Relaxed structures from a DFT study of interstitial H in amorphous In-Ga-Zn oxide (In:Ga:Zn = 2:1:2)

They can include metastable forms and reference structures, such as a clean host or a free molecule. Learned potentials proposed many of the starting structures, and made any amorphous part.

A periodic cell (Ga14HIn28O91Zn28, charge -1), relaxed in HSE06:
162
Lattice="12.6937 0 0 0 12.6937 0 0 0 12.6937" pbc="T T T"
Zn 12.182 4.362 0.065
O 10.026 0.337 0.253
H 8.299 6.111 0.332
O 3.833 6.411 0.271
In 10.519 9.161 0.264
Ga 5.616 6.568 0.365
Zn 6.938 9.983 0.482
O 8.827 10.548 0.563
O 0.402 12.604 0.609
In 2.722 4.84 1.137
O 2.826 1.794 1.247
In 1.144 10.667 1.196
Ga 4.66 2.104 1.348
O 2.37 8.984 1.275
In 11.589 1.214 1.476
O 4.655 3.933 1.473
O 5.886 11.328 1.453
Ga 9.131 12.04 1.65
In 12.309 7.279 1.718
O 11.89 5.153 1.777
O 12.021 9.813 1.774
In 8.179 2.868 1.855
O 10.155 7.833 1.912
In 8.348 6.796 1.991
O 6.227 6.303 2.08
O 1.65 6.548 2.114
O 7.989 0.799 2.162
O 10.214 2.761 2.296
In 4.096 10.813 2.398
O 5.159 1.057 2.769
Ga 2.828 7.897 2.801
O 4.475 8.868 2.827
O 2.219 11.45 2.848
O 10.595 12.297 2.812
Ga 6.521 12.431 2.941
O 2.146 3.934 2.964
Ga 10.787 4.354 3.014
O 0.061 1.633 3.12
In 2.054 1.874 3.137
O 9.346 5.487 3.313
O 8.091 11.359 3.26
O 7.138 3.655 3.352
In 5.282 4.727 3.357
O 7.683 8.229 3.49
Zn 11.361 10.532 3.483
In 0.962 5.38 3.772
O 3.832 6.471 3.812
O 12.277 7.109 3.813
In 5.739 7.638 3.894
Zn 10.327 7.311 3.996
O 5.183 11.569 4.117
In 9.217 0.511 4.178
O 1.985 8.575 4.413
O 11.955 4.225 4.513
O 4.738 3.129 4.619
O 10.328 9.188 4.6
In 8.421 9.833 4.605
Zn 1.828 10.756 4.623
Zn 12 2.182 4.786
O 7.168 0.899 4.883
In 4.784 0.953 4.982
O 2.688 1.105 4.955
O 6.392 5.893 4.962
O 12.593 10.66 5.035
O 10.099 2.122 5.066
Zn 8.299 5.446 5.075
Zn 0.002 8.603 5.074
Zn 6.796 2.913 5.167
O 9.994 6.265 5.728
O 1.323 5.78 5.786
In 3.039 7.341 5.803
O 9.586 11.975 5.81
O 4.983 8.311 5.867
In 5.014 10.452 5.972
O 7.155 10.414 6.131
O 2.995 10.801 6.126
O 0 1.039 6.214
O 8.132 3.892 6.283
Zn 4.261 3.791 6.377
In 11.911 5.48 6.355
Ga 1.739 1.547 6.496
Ga 9.615 2.87 6.628
In 11.577 11.87 6.629
O 12.047 7.663 6.66
O 5.266 12.477 6.746
In 7.496 12.53 6.659
Zn 5.991 6.719 6.779
O 2.311 3.274 6.916
O 3.807 5.665 6.866
O 5.689 2.603 6.97
O 7.835 7.664 7.114
In 10.009 7.763 7.17
O 10.931 3.881 7.413
Ga 2.128 5.042 7.474
Zn 2.025 10.176 7.645
O 2.211 8.227 7.694
O 8.626 1.7 7.755
O 9.806 9.614 7.973
O 0.203 10.871 8.017
O 2.344 0.932 8.114
In 7.726 9.552 8.102
In 7.076 3.409 8.215
O 6.394 5.424 8.211
O 0.564 5.658 8.305
Zn 0.42 7.655 8.256
Zn 4.055 12.524 8.326
O 8.025 11.847 8.516
O 10.89 12.341 8.627
Zn 7.953 6.46 8.833
O 5.907 10.342 8.84
O 9.999 6.451 8.949
Zn 1.113 12.324 8.985
Ga 9.408 0.578 9.053
Zn 2.284 2.637 9.217
Zn 11.17 10.3 9.186
O 2.809 11.224 9.162
O 2.944 4.628 9.313
O 4.791 7.342 9.323
In 10.477 4.295 9.402
Zn 3.032 7.963 9.452
O 8.411 4.251 9.635
O 5.351 0.437 9.73
O 0.478 3.232 9.738
In 4.905 5.356 9.707
O 11.986 8.371 9.67
O 7.504 8.156 9.816
Ga 6.676 11.867 9.806
O 10.435 2.153 10.081
O 5.773 3.376 10.119
In 1.114 5.199 10.401
In 5.66 8.944 10.431
O 8.394 0.361 10.646
O 0.509 0.479 10.648
Ga 10.899 7.103 10.554
Ga 12.2 2.047 10.685
O 1.777 7.202 10.747
Ga 4.935 1.891 10.789
O 3.114 1.941 10.859
O 11.564 5.337 10.908
Zn 2.866 10.8 11.025
O 3.713 9.1 11.075
Zn 0.533 8.664 11.165
O 10.828 10.609 11.219
Zn 7.311 4.113 11.286
O 6.446 10.962 11.425
O 6.302 5.77 11.495
Zn 7.844 7.269 11.547
O 9.62 7.863 11.583
Zn 9.26 11.642 11.589
O 1.038 10.399 11.732
Zn 12.281 11.757 11.658
Zn 9.338 1.802 11.757
In 2.063 0.832 12.278
O 1.384 4.538 12.343
O 12.102 7.78 12.446
Zn 2.861 7.945 12.388
Zn 5.266 12.187 12.45
O 5.472 1.445 12.514
O 11.913 2.468 12.464
O 8.296 3.159 12.563
O 6.37 8.257 12.551
O 3.343 11.872 12.582

A periodic cell (Ga14In28O91Zn28), relaxed in r2SCAN:
161
Lattice="12.6937 0 0 0 12.6937 0 0 0 12.6937" pbc="T T T"
Zn 12.18 4.358 0.075
O 10.004 0.333 0.207
O 3.839 6.376 0.218
In 10.446 9.14 0.227
Ga 5.609 6.606 0.295
Zn 6.894 10.002 0.481
O 8.784 10.549 0.522
O 0.362 12.589 0.592
In 2.747 4.756 1.115
O 2.813 1.855 1.193
O 2.022 8.782 1.23
In 1.117 10.663 1.165
Ga 4.663 2.107 1.335
O 5.896 11.369 1.441
In 11.568 1.215 1.46
O 4.719 3.941 1.461
In 12.457 7.366 1.65
Ga 9.106 12.045 1.615
O 11.972 9.77 1.733
O 11.915 5.196 1.767
In 8.156 2.908 1.851
O 6.377 6.293 1.942
O 10.093 7.826 1.875
O 7.966 0.829 2.122
O 1.702 6.432 2.107
In 8.29 6.989 2.14
O 10.204 2.776 2.275
In 4.108 10.892 2.422
O 4.401 8.863 2.608
O 5.087 1.02 2.755
Ga 2.787 7.866 2.755
O 2.186 11.435 2.832
O 10.598 12.288 2.766
O 2.211 3.89 2.995
Ga 10.779 4.379 2.966
Ga 6.525 12.458 2.957
O 0.052 1.647 3.101
In 2.061 1.827 3.116
O 8.101 11.389 3.234
O 9.326 5.514 3.262
O 7.145 3.685 3.384
In 5.289 4.757 3.362
Zn 11.36 10.52 3.444
O 7.566 8.428 3.501
In 0.94 5.317 3.735
O 12.324 7.147 3.744
O 3.893 6.49 3.767
In 5.663 7.756 3.886
Zn 10.402 7.278 3.98
In 9.215 0.521 4.138
O 5.191 11.549 4.145
O 2.011 8.573 4.384
O 11.924 4.223 4.494
O 4.729 3.129 4.609
O 10.341 9.153 4.556
Zn 1.827 10.772 4.626
In 8.478 9.936 4.67
O 7.14 0.906 4.839
Zn 11.992 2.177 4.769
O 2.653 1.04 4.947
O 6.424 5.97 4.887
In 4.752 0.953 4.988
O 10.087 2.125 5.04
Zn 8.303 5.425 5.036
Zn 0.021 8.61 5.046
O 12.588 10.653 5.002
Zn 6.773 2.906 5.163
O 9.998 6.249 5.695
O 1.334 5.773 5.752
In 3.012 7.33 5.811
O 9.553 11.919 5.752
O 4.953 8.328 5.872
In 4.999 10.476 6.075
O 7.131 10.474 6.14
O 2.963 10.81 6.146
O 12.646 1.015 6.196
O 8.115 3.898 6.263
Zn 4.229 3.778 6.36
In 11.913 5.464 6.354
Ga 1.695 1.515 6.477
Ga 9.601 2.867 6.604
O 12.062 7.666 6.625
In 11.542 11.826 6.615
Zn 6.035 6.748 6.712
In 7.468 12.597 6.667
O 5.238 12.526 6.767
O 2.281 3.251 6.878
O 3.809 5.65 6.878
O 5.67 2.611 6.968
O 7.839 7.71 7.064
In 10.017 7.777 7.131
O 10.922 3.857 7.396
Ga 2.1 5.021 7.448
O 8.609 1.672 7.713
O 2.186 8.209 7.7
Zn 2 10.158 7.655
O 9.835 9.665 7.876
O 0.178 10.829 8.018
O 2.296 0.907 8.105
In 7.733 9.626 8.063
In 7.067 3.425 8.197
O 6.417 5.475 8.173
O 0.523 5.648 8.272
Zn 0.384 7.655 8.262
Zn 4.018 12.531 8.339
O 8.025 11.844 8.514
O 10.882 12.335 8.627
Zn 7.951 6.529 8.777
O 5.83 10.411 8.76
O 9.954 6.458 8.958
Zn 1.067 12.3 8.978
Ga 9.407 0.593 9.058
Zn 2.243 2.613 9.18
Zn 11.155 10.287 9.17
O 2.787 11.215 9.171
O 2.899 4.603 9.274
O 4.776 7.367 9.35
In 10.466 4.279 9.385
Zn 3.003 7.974 9.459
O 8.401 4.181 9.621
In 4.861 5.364 9.608
O 5.332 0.492 9.696
O 0.433 3.211 9.693
O 7.493 8.285 9.744
O 11.912 8.348 9.662
Ga 6.653 11.92 9.787
O 10.398 2.12 10.074
O 5.723 3.434 10.122
In 1.08 5.172 10.379
In 5.607 9.041 10.39
O 8.331 0.385 10.637
O 0.468 0.454 10.637
Ga 10.874 7.059 10.608
Ga 12.171 2.03 10.669
O 1.729 7.19 10.717
O 3.073 1.936 10.83
Ga 4.896 1.923 10.774
O 11.553 5.298 10.909
Zn 2.828 10.809 11.032
Zn 0.504 8.677 11.122
O 3.663 9.097 11.112
O 10.756 10.571 11.191
Zn 7.297 4.094 11.252
Zn 7.758 7.302 11.381
O 6.381 10.974 11.388
O 6.431 5.817 11.49
Zn 9.209 11.652 11.55
Zn 12.206 11.747 11.639
O 9.531 7.614 11.731
O 0.984 10.409 11.689
Zn 9.299 1.82 11.759
In 2.02 0.834 12.261
O 1.379 4.519 12.325
O 11.913 2.47 12.449
O 12.032 7.764 12.365
Zn 2.793 7.882 12.366
Zn 5.223 12.198 12.441
O 5.462 1.451 12.489
O 6.386 8.283 12.518
O 8.326 3.236 12.558
O 3.3 11.846 12.628

A periodic cell (Ga14HIn28O91Zn28, charge +1), relaxed in r2SCAN:
162
Lattice="12.6937 0 0 0 12.6937 0 0 0 12.6937" pbc="T T T"
Zn 12.209 4.357 0.123
O 10.049 0.352 0.173
O 3.955 6.304 0.233
In 10.473 9.15 0.238
Zn 6.877 10.036 0.343
O 8.816 10.581 0.389
Ga 5.706 6.654 0.481
O 6.966 8.161 0.519
O 0.406 12.58 0.557
In 2.784 4.724 1.121
O 2.821 1.746 1.226
In 1.119 10.643 1.244
O 1.918 8.689 1.311
Ga 4.653 2.056 1.356
O 5.866 11.328 1.393
In 11.59 1.174 1.498
O 4.701 3.871 1.549
Ga 9.134 12.013 1.536
In 8.167 2.865 1.745
In 12.484 7.327 1.666
O 11.965 9.765 1.741
O 11.948 5.119 1.839
O 10.08 7.825 1.85
O 7.993 0.785 2.047
O 1.73 6.342 2.15
In 8.19 7.113 2.057
O 6.258 6.255 2.201
O 10.172 2.686 2.367
In 4.154 10.765 2.465
O 4.375 8.737 2.621
O 5.188 0.991 2.741
O 10.626 12.216 2.71
Ga 2.75 7.796 2.832
O 2.234 11.343 2.901
Ga 6.58 12.373 2.872
O 2.234 3.805 3.017
Ga 10.737 4.333 2.995
In 1.986 1.754 3.104
O 8.128 11.306 3.112
O 9.312 5.532 3.182
O 12.688 1.508 3.252
O 7.2 3.706 3.27
In 5.298 4.707 3.415
Zn 11.347 10.437 3.46
In 0.911 5.204 3.74
O 12.292 7.088 3.736
O 7.582 8.293 3.693
O 3.838 6.424 3.925
Zn 10.343 7.274 3.914
In 5.636 7.692 3.939
In 9.312 0.518 4.039
O 5.266 11.468 4.148
O 2.026 8.563 4.433
O 11.888 4.131 4.525
O 10.306 9.137 4.621
In 8.42 9.929 4.624
Zn 1.877 10.71 4.743
In 4.762 0.804 4.817
O 7.29 0.856 4.753
O 5.001 3.003 4.789
O 2.691 0.942 4.891
Zn 6.975 2.768 4.909
Zn 8.27 5.368 4.905
Zn 12.068 2.053 5.002
O 6.398 5.884 4.963
Zn 0.082 8.497 5.022
O 12.589 10.541 5.034
O 10.157 1.982 5.172
O 9.496 11.818 5.639
O 1.26 5.779 5.741
O 9.912 6.2 5.66
In 3.031 7.274 5.85
O 4.975 8.31 5.972
Zn 4.091 3.761 6.248
O 8.008 3.785 6.21
O 7.147 10.461 6.166
In 11.818 5.428 6.29
O 2.995 10.845 6.298
In 5.026 10.516 6.381
O 0.096 0.957 6.51
Ga 1.85 1.455 6.47
O 2.159 3.274 6.486
Ga 9.551 2.829 6.62
O 12 7.628 6.584
In 11.268 11.216 6.631
In 7.592 12.548 6.589
O 5.411 0.075 6.688
Zn 6.222 6.848 6.661
O 3.685 5.573 7.027
In 9.993 7.746 7.084
O 7.904 7.797 7.177
O 10.838 3.85 7.396
Ga 1.897 4.884 7.379
O 2.12 8.147 7.582
O 8.505 1.688 7.746
O 5.088 2.979 7.771
O 10.027 9.726 7.824
Zn 2.062 10.228 7.866
O 2.505 0.968 8.131
Zn 4.472 1.054 8.087
O 6.433 5.581 8.139
In 7.815 9.688 8.117
O 0.203 10.822 8.114
In 7.075 3.483 8.178
Zn 0.365 7.577 8.169
O 0.381 5.582 8.264
O 10.909 12.472 8.425
Zn 0.197 0.125 8.464
O 5.835 10.535 8.535
O 8.109 11.829 8.498
Zn 7.929 6.558 8.927
Ga 9.44 0.645 9.04
In 4.62 4.978 9.011
O 9.937 6.507 8.96
O 2.639 4.402 9.176
Zn 11.354 10.083 9.283
Zn 2.097 2.465 9.353
In 10.48 4.292 9.389
Zn 2.824 7.906 9.355
O 3.186 9.855 9.475
O 8.394 4.257 9.587
O 5.531 0.731 9.691
O 0.309 3.198 9.742
O 12.062 8.249 9.682
O 4.512 6.976 9.844
O 7.198 8.369 9.755
Ga 6.74 12.059 9.778
O 10.364 2.111 10.085
In 5.297 9.275 10.121
O 5.681 3.639 10.341
In 1.033 5.167 10.398
O 0.442 0.486 10.477
O 8.369 0.345 10.613
Ga 10.887 7.068 10.6
Ga 12.108 2.018 10.774
H 4.39 6.798 10.794
O 1.847 7.149 10.844
O 3.135 1.95 10.913
Ga 4.97 2.051 10.884
O 11.52 5.303 10.939
O 10.907 10.598 11.138
Zn 0.565 8.568 11.233
Zn 7.306 4.268 11.268
Zn 2.957 10.452 11.292
O 6.326 11.006 11.262
O 9.565 7.975 11.447
Zn 7.752 7.586 11.451
Zn 9.364 11.658 11.487
Zn 12.398 11.716 11.541
Zn 9.249 1.793 11.754
O 6.761 5.984 11.825
O 1.062 10.307 11.78
O 4.296 9.067 11.916
In 2.062 0.782 12.232
O 1.394 4.504 12.335
O 12.004 7.682 12.392
Zn 5.204 12.185 12.416
O 5.509 1.427 12.54
O 11.928 2.469 12.535
O 8.353 3.257 12.485
Zn 2.904 7.851 12.519
O 3.306 11.824 12.597

A periodic cell (Ga14HIn28O91Zn28, charge +1), relaxed in HSE06:
162
Lattice="12.6937 0 0 0 12.6937 0 0 0 12.6937" pbc="T T T"
Zn 12.206 4.34 0.103
O 10.057 0.371 0.209
In 10.489 9.153 0.24
O 3.973 6.321 0.275
Zn 6.883 10.064 0.348
O 8.83 10.601 0.386
Ga 5.729 6.646 0.483
O 0.412 12.581 0.538
O 6.959 8.184 0.554
In 2.765 4.77 1.127
In 1.126 10.621 1.232
O 2.837 1.677 1.291
O 1.991 8.712 1.286
Ga 4.649 2.059 1.402
O 5.849 11.335 1.407
In 11.599 1.17 1.504
O 4.645 3.87 1.584
Ga 9.134 12.017 1.554
In 8.196 2.836 1.745
In 12.42 7.285 1.674
O 11.977 9.759 1.729
O 11.919 5.125 1.806
O 10.076 7.837 1.847
O 8.009 0.776 2.075
O 1.688 6.37 2.149
In 8.2 7.116 2.06
O 6.289 6.234 2.193
O 10.198 2.71 2.336
In 4.158 10.738 2.485
O 4.388 8.727 2.64
O 10.62 12.211 2.726
O 5.234 1.021 2.78
Ga 2.751 7.798 2.81
O 2.238 11.298 2.884
Ga 6.583 12.376 2.892
O 2.158 3.824 2.971
Ga 10.742 4.346 2.99
In 1.972 1.793 3.131
O 8.118 11.287 3.105
O 12.691 1.487 3.249
O 7.204 3.689 3.236
O 9.323 5.547 3.192
In 5.316 4.693 3.41
Zn 11.342 10.418 3.447
O 12.26 7.074 3.741
O 7.583 8.253 3.707
In 0.908 5.233 3.752
O 3.835 6.393 3.888
In 5.635 7.649 3.914
Zn 10.319 7.283 3.958
In 9.32 0.467 4.078
O 5.25 11.475 4.144
O 2.017 8.529 4.419
O 11.89 4.148 4.52
O 10.277 9.159 4.62
In 8.389 9.91 4.607
Zn 1.85 10.68 4.721
In 4.747 0.796 4.826
O 7.318 0.827 4.763
O 5.016 3.001 4.801
O 2.693 0.981 4.892
Zn 6.983 2.733 4.863
Zn 8.268 5.358 4.895
Zn 12.086 2.04 5.004
O 6.392 5.856 4.961
Zn 0.086 8.458 5.036
O 12.568 10.498 5.031
O 10.179 1.962 5.149
O 1.251 5.795 5.739
O 9.896 6.194 5.69
O 9.482 11.795 5.668
In 3.034 7.266 5.827
O 4.962 8.274 5.896
O 7.138 10.475 6.12
O 8.031 3.753 6.17
Zn 4.135 3.785 6.268
In 11.815 5.426 6.29
In 4.998 10.462 6.33
O 2.978 10.825 6.258
Ga 1.903 1.501 6.498
O 2.201 3.315 6.465
O 0.148 1.044 6.557
Ga 9.573 2.808 6.592
Zn 6.202 6.844 6.646
O 11.95 7.618 6.601
In 11.201 11.068 6.618
In 7.568 12.527 6.607
O 5.418 0.087 6.676
O 3.7 5.598 7.025
In 9.951 7.697 7.143
O 7.871 7.81 7.187
O 10.811 3.867 7.397
Ga 1.918 4.901 7.377
O 2.107 8.133 7.559
O 8.533 1.664 7.713
O 5.148 3.029 7.807
O 9.973 9.683 7.841
Zn 2.044 10.226 7.836
O 2.622 1.029 8.119
Zn 4.567 1.078 8.104
In 7.121 3.535 8.109
In 7.74 9.708 8.095
O 0.153 10.792 8.073
O 0.388 5.569 8.249
O 6.449 5.593 8.157
Zn 0.36 7.559 8.159
O 5.703 10.259 8.324
Zn 0.101 0.108 8.397
O 10.847 12.407 8.389
O 7.972 11.819 8.545
Ga 9.489 0.703 9.018
In 4.636 4.983 9.031
O 9.854 6.487 9.006
Zn 7.844 6.681 8.956
O 2.659 4.421 9.165
Zn 2.836 7.917 9.331
Zn 11.326 10.052 9.284
Zn 2.144 2.465 9.361
In 10.424 4.309 9.38
O 3.115 9.87 9.467
O 8.372 4.107 9.615
O 12.038 8.217 9.68
O 5.587 0.827 9.75
O 0.378 3.204 9.756
O 4.533 6.999 9.801
O 7.213 8.436 9.805
O 10.423 2.126 10.04
Ga 6.883 12.275 9.973
In 5.277 9.323 10.069
O 0.42 0.47 10.408
In 1.05 5.161 10.388
O 5.564 3.731 10.478
O 8.488 0.396 10.625
Ga 10.874 7.051 10.617
Ga 12.161 2.023 10.745
H 4.45 6.854 10.754
O 1.854 7.142 10.818
Ga 4.934 2.107 10.948
O 11.512 5.287 10.903
O 3.109 1.935 10.962
O 10.942 10.588 11.145
Zn 0.554 8.533 11.23
O 6.313 11.067 11.238
Zn 7.282 4.262 11.28
Zn 2.938 10.445 11.279
Zn 7.755 7.651 11.494
O 9.581 7.973 11.478
Zn 9.457 11.693 11.528
Zn 12.456 11.703 11.499
Zn 9.399 1.881 11.777
O 6.813 6.009 11.843
O 1.057 10.271 11.791
O 4.319 9.075 11.856
In 2.08 0.772 12.282
O 1.393 4.516 12.335
O 12.002 7.664 12.405
Zn 5.17 12.191 12.446
O 11.863 2.458 12.499
O 8.341 3.241 12.495
Zn 2.939 7.856 12.487
O 5.481 1.433 12.578
O 3.287 11.807 12.584

A periodic cell (Ga14HIn28O91Zn28, charge +1), relaxed in r2SCAN:
162
Lattice="12.6937 0 0 0 12.6937 0 0 0 12.6937" pbc="T T T"
Zn 12.167 4.347 0.089
O 10.036 0.407 0.171
O 3.918 6.091 0.159
Ga 5.665 7.087 0.347
In 10.48 9.135 0.26
Zn 6.913 10.078 0.325
O 8.86 10.612 0.384
O 7.248 8.24 0.539
O 0.408 12.544 0.577
O 2.786 1.744 1.247
In 2.639 4.566 1.206
O 2.052 8.681 1.225
In 1.153 10.596 1.225
Ga 4.632 2.042 1.382
O 5.848 11.331 1.393
In 11.591 1.168 1.498
Ga 9.133 12.038 1.527
O 4.598 3.847 1.583
In 8.171 2.858 1.71
In 12.411 7.245 1.669
O 11.915 5.076 1.826
O 12.005 9.729 1.752
O 10.115 7.763 1.852
O 7.971 0.787 2.038
O 1.715 6.323 2.142
O 6.132 6.407 2.08
In 8.184 7.061 2.065
O 10.161 2.671 2.37
In 4.168 10.768 2.524
O 4.385 8.746 2.622
O 10.62 12.209 2.702
O 5.148 0.957 2.75
Ga 2.747 7.793 2.808
O 2.234 11.354 2.894
Ga 6.574 12.374 2.876
Ga 10.719 4.315 3.017
In 1.963 1.648 3.136
O 2.11 3.724 3.075
O 8.123 11.313 3.116
O 7.144 3.721 3.179
O 9.285 5.506 3.199
O 12.662 1.445 3.279
In 5.294 4.772 3.346
Zn 11.366 10.446 3.451
O 7.628 8.253 3.723
In 0.897 5.216 3.783
O 12.283 7.058 3.75
O 3.814 6.437 3.902
Zn 10.328 7.283 3.927
In 5.649 7.713 3.921
In 9.311 0.514 4.038
O 5.283 11.473 4.18
O 2.011 8.573 4.398
O 11.869 4.125 4.545
O 10.319 9.154 4.609
In 8.421 9.928 4.626
O 7.285 0.885 4.747
In 4.787 0.833 4.847
Zn 6.971 2.817 4.85
O 4.999 3.027 4.764
Zn 1.878 10.713 4.756
O 2.706 0.907 4.927
O 6.384 5.895 4.929
Zn 12.073 2.049 5.021
Zn 8.261 5.41 4.954
Zn 0.071 8.496 5.016
O 12.594 10.547 5.045
O 10.163 1.969 5.176
O 9.49 11.818 5.641
O 9.914 6.208 5.664
O 1.255 5.786 5.764
In 3.031 7.291 5.833
O 4.971 8.325 5.939
O 8.011 3.781 6.182
O 7.15 10.468 6.175
Zn 4.14 3.779 6.263
In 11.811 5.42 6.319
O 2.998 10.837 6.316
In 5.031 10.513 6.408
O 0.111 0.973 6.535
Ga 1.87 1.46 6.499
O 2.193 3.272 6.507
Ga 9.544 2.824 6.614
O 11.986 7.624 6.58
In 11.261 11.208 6.64
In 7.593 12.562 6.584
O 5.419 0.061 6.71
Zn 6.182 6.866 6.662
O 3.701 5.587 6.99
In 9.985 7.747 7.093
O 7.896 7.812 7.145
O 10.815 3.851 7.413
Ga 1.933 4.889 7.381
O 2.083 8.199 7.533
O 8.5 1.689 7.743
O 5.113 2.95 7.766
O 10.038 9.728 7.828
Zn 2.051 10.22 7.872
Zn 4.491 1.07 8.101
O 6.484 5.56 8.085
In 7.821 9.695 8.118
O 0.205 10.834 8.14
O 2.527 0.967 8.156
In 7.065 3.488 8.165
Zn 0.368 7.577 8.151
O 0.404 5.585 8.267
O 10.884 12.477 8.421
Zn 0.17 0.141 8.469
O 8.063 11.834 8.507
O 5.811 10.479 8.59
Zn 7.912 6.596 8.911
Ga 9.4 0.627 9.045
O 9.937 6.486 8.957
In 4.65 5.171 9.053
O 2.687 4.443 9.181
Zn 2.149 2.496 9.345
Zn 2.85 7.827 9.265
Zn 11.359 10.074 9.296
In 10.409 4.283 9.403
O 4.597 7.184 9.472
O 8.34 4.228 9.63
O 3.204 9.805 9.554
O 5.506 0.726 9.735
O 0.345 3.176 9.729
O 12.086 8.238 9.675
O 7.329 8.387 9.762
Ga 6.635 11.971 9.753
O 10.359 2.117 10.095
In 5.321 9.06 10.147
O 5.588 3.722 10.398
In 1.032 5.149 10.374
O 0.428 0.467 10.483
O 8.351 0.333 10.621
Ga 10.924 7.049 10.581
Ga 12.109 2.018 10.758
O 1.88 7.14 10.815
O 3.115 1.983 10.949
Ga 4.951 2.087 10.896
O 11.515 5.273 10.932
O 10.909 10.591 11.142
Zn 2.844 10.694 11.101
Zn 0.59 8.553 11.226
Zn 7.225 4.359 11.307
O 6.246 10.958 11.276
Zn 7.852 7.555 11.447
O 9.641 7.976 11.436
Zn 9.385 11.678 11.48
Zn 12.374 11.719 11.568
Zn 9.172 1.808 11.718
O 6.66 6.102 11.788
O 1.054 10.304 11.758
H 4.106 5.651 12.01
In 2.006 0.827 12.24
O 4.741 8.545 12.15
O 1.363 4.522 12.325
O 12.043 7.668 12.392
Zn 2.93 7.812 12.396
Zn 5.202 12.207 12.417
O 12.043 2.434 12.54
O 8.329 3.307 12.458
O 3.289 11.833 12.502
O 5.49 1.447 12.557

A periodic cell (Ga14HIn28O91Zn28, charge +1), relaxed in HSE06:
162
Lattice="12.6937 0 0 0 12.6937 0 0 0 12.6937" pbc="T T T"
Zn 12.185 4.322 0.083
O 10.033 0.426 0.177
O 3.965 6.068 0.152
Ga 5.7 7.084 0.333
In 10.501 9.146 0.256
Zn 6.916 10.113 0.327
O 8.877 10.623 0.389
O 7.247 8.274 0.567
O 0.414 12.518 0.567
In 2.623 4.633 1.218
O 2.142 8.694 1.191
In 1.177 10.563 1.203
O 2.799 1.674 1.303
Ga 4.622 2.052 1.41
O 5.833 11.351 1.408
In 11.597 1.161 1.488
Ga 9.139 12.047 1.528
O 4.539 3.851 1.632
In 8.198 2.839 1.707
In 12.347 7.218 1.679
O 12.028 9.717 1.739
O 11.89 5.086 1.8
O 10.105 7.786 1.843
O 7.996 0.786 2.057
O 6.153 6.413 2.076
In 8.185 7.089 2.073
O 1.684 6.361 2.153
O 10.185 2.703 2.336
In 4.184 10.759 2.549
O 4.398 8.755 2.668
O 10.619 12.205 2.701
O 5.206 1.008 2.777
Ga 2.752 7.811 2.798
O 2.244 11.285 2.883
Ga 6.583 12.39 2.887
O 2.033 3.757 3.032
Ga 10.719 4.335 3.011
O 7.156 3.726 3.145
O 8.118 11.308 3.115
In 1.943 1.705 3.155
O 9.295 5.537 3.208
O 12.659 1.432 3.265
In 5.32 4.779 3.339
Zn 11.369 10.429 3.437
O 7.622 8.239 3.746
In 0.884 5.251 3.796
O 12.249 7.052 3.755
O 3.818 6.433 3.887
In 5.648 7.699 3.93
Zn 10.303 7.294 3.968
In 9.322 0.467 4.057
O 5.28 11.502 4.181
O 2 8.548 4.399
O 11.861 4.144 4.543
O 10.292 9.175 4.597
In 8.395 9.927 4.619
O 7.316 0.87 4.745
Zn 1.865 10.675 4.747
In 4.776 0.845 4.839
Zn 6.986 2.795 4.8
O 5.023 3.035 4.782
O 2.71 0.951 4.916
Zn 8.258 5.407 4.945
O 6.378 5.891 4.936
Zn 12.081 2.036 5.012
Zn 0.064 8.464 5.036
O 12.577 10.514 5.054
O 10.175 1.943 5.155
O 9.473 11.784 5.649
O 9.896 6.204 5.698
O 1.24 5.804 5.764
In 3.036 7.295 5.822
O 4.962 8.329 5.931
O 8.035 3.758 6.142
O 7.128 10.47 6.168
Zn 4.173 3.806 6.276
In 11.801 5.412 6.323
O 2.999 10.82 6.306
In 5.021 10.523 6.417
Ga 1.908 1.504 6.51
O 2.226 3.31 6.474
O 0.153 1.044 6.556
Ga 9.565 2.801 6.591
O 11.941 7.61 6.599
In 11.211 11.103 6.635
In 7.582 12.556 6.574
O 5.426 0.09 6.694
Zn 6.159 6.867 6.673
O 3.705 5.614 6.986
In 9.952 7.694 7.157
O 7.871 7.831 7.169
O 10.785 3.863 7.421
Ga 1.945 4.901 7.373
O 2.069 8.184 7.522
O 8.513 1.679 7.709
O 5.148 3.018 7.816
O 10.013 9.686 7.845
Zn 2.034 10.201 7.855
O 2.606 1.023 8.138
Zn 4.553 1.115 8.108
In 7.113 3.516 8.093
O 6.498 5.559 8.104
Zn 0.361 7.549 8.144
In 7.8 9.717 8.11
O 0.172 10.811 8.119
O 0.404 5.565 8.254
Zn 0.096 0.134 8.417
O 10.841 12.452 8.356
O 8.032 11.842 8.493
O 5.798 10.493 8.586
Zn 7.845 6.67 8.939
Ga 9.396 0.623 9.017
O 9.866 6.46 9.003
In 4.659 5.156 9.07
O 2.69 4.454 9.165
Zn 2.88 7.816 9.239
Zn 11.355 10.035 9.306
Zn 2.162 2.491 9.363
In 10.361 4.267 9.41
O 4.635 7.189 9.422
O 3.208 9.796 9.535
O 8.312 4.097 9.648
O 0.369 3.174 9.748
O 12.07 8.197 9.675
O 5.534 0.778 9.761
O 7.332 8.446 9.784
Ga 6.634 11.999 9.766
O 10.38 2.104 10.084
In 5.314 9.069 10.13
O 0.407 0.451 10.43
In 1.038 5.135 10.362
O 5.459 3.803 10.545
O 8.376 0.317 10.598
Ga 10.912 7.024 10.597
Ga 12.126 2.005 10.747
O 1.892 7.129 10.782
Ga 4.921 2.112 10.934
O 11.501 5.249 10.909
O 3.088 1.965 10.982
O 10.924 10.592 11.141
Zn 2.815 10.701 11.065
Zn 0.584 8.509 11.226
Zn 7.198 4.349 11.31
O 6.236 10.985 11.277
O 9.665 7.997 11.441
Zn 7.868 7.634 11.476
Zn 9.413 11.687 11.493
Zn 12.411 11.705 11.542
Zn 9.159 1.809 11.684
O 1.054 10.267 11.748
O 6.742 6.125 11.804
H 4.19 5.558 12.058
O 4.774 8.517 12.116
In 2.003 0.825 12.282
O 1.372 4.565 12.327
O 12.042 7.647 12.405
Zn 2.967 7.779 12.358
Zn 5.178 12.218 12.427
O 12.108 2.403 12.536
O 8.295 3.274 12.461
O 3.273 11.836 12.46
O 5.462 1.458 12.582
